Relaxed structures: R-3m RbTbSe2(0001) on Fm-3m SrF2(111)

2 cells of RbTbSe2(0001) on 2 of SrF2(111), with [11-20] along [10-1]; the film is strained by −3.1% and −3.1% in the plane and +2.2% along its normal. The learned potential PET-MAD placed the film on the substrate, for up to three pairs of terminations. DFT then relaxed up to 6 Å on each side of the interface, with the rest of the substrate held and the rest of the film rigid, and the same atoms of each slab alone.

The interface (24 F, 6 Rb, 12 Se, 12 Sr and 6 Tb atoms), relaxed in r2SCAN+rVV10:
60
Lattice="4.0827 0 0 0 7.0715 0 0 0 57.6" pbc="T T F"
F 0.004 0.002 6.884
F 2.046 3.538 6.884
Sr 2.043 1.178 7.699
Sr 0.002 4.714 7.699
F 0.004 2.357 8.538
F 2.045 5.893 8.538
F 2.043 1.18 10.176
F 0.001 4.716 10.176
Sr 4.081 2.357 11.015
Sr 2.039 5.893 11.015
F 0 0 11.852
F 2.041 3.536 11.852
F 0 2.357 13.519
F 2.041 5.893 13.519
Sr 0 0 14.352
Sr 2.041 3.536 14.352
F 2.041 1.179 15.185
F 0 4.714 15.185
F 0 0 16.852
F 2.041 3.536 16.852
Sr 2.041 1.179 17.686
Sr 0 4.714 17.686
F 0 2.357 18.519
F 2.041 5.893 18.519
F 2.041 1.179 20.186
F 0 4.714 20.186
Sr 0 2.342 21.012
Sr 2.042 5.906 21.022
F 2.042 3.542 21.824
F 0.001 7.059 21.883
F 0.002 2.314 23.485
F 2.043 5.93 23.514
Sr 2.044 3.555 24.249
Sr 0.002 7.038 24.421
F 0.002 4.642 25.041
F 2.044 1.26 25.18
Rb 0.016 2.467 27.186
Se 0.018 0.025 29.18
Se 2.058 3.65 29.247
Tb 2.059 1.224 30.809
Tb 0.017 4.803 30.86
Se 0.018 2.416 32.434
Se 2.059 5.971 32.466
Rb 0.018 0.066 34.864
Rb 2.06 3.602 34.864
Se 2.059 1.246 37.279
Se 0.018 4.781 37.279
Tb 0.019 2.423 38.902
Tb 2.06 5.959 38.902
Se 0.019 0.066 40.524
Se 2.06 3.601 40.524
Rb 2.06 1.245 42.939
Rb 0.018 4.78 42.939
Se 0.018 2.424 45.355
Se 2.059 5.96 45.355
Tb 0.017 0.054 46.969
Tb 2.058 3.62 46.973
Se 2.059 1.224 48.574
Se 0.021 4.801 48.578
Rb 0.02 2.437 50.717

The strained slab of R-3m RbTbSe2(0001) alone (6 Rb, 12 Se and 6 Tb atoms), relaxed in r2SCAN+rVV10:
24
Lattice="4.0827 0 0 0 7.0715 0 0 0 38.4" pbc="T T F"
Rb 0.027 2.394 7.435
Se 0.026 0.012 9.493
Se 2.068 3.603 9.508
Tb 2.067 1.199 11.113
Tb 0.026 4.775 11.13
Se 0.026 2.4 12.723
Se 2.067 5.931 12.746
Rb 0.025 0.039 15.147
Rb 2.066 3.575 15.147
Se 2.066 1.219 17.563
Se 0.024 4.755 17.563
Tb 0.025 2.396 19.185
Tb 2.067 5.932 19.185
Se 0.025 0.039 20.807
Se 2.067 3.575 20.807
Rb 2.066 1.218 23.222
Rb 0.025 4.754 23.222
Se 0.024 2.397 25.638
Se 2.066 5.933 25.638
Tb 0.024 0.027 27.252
Tb 2.065 3.593 27.256
Se 2.066 1.198 28.857
Se 0.028 4.775 28.861
Rb 0.026 2.411 31
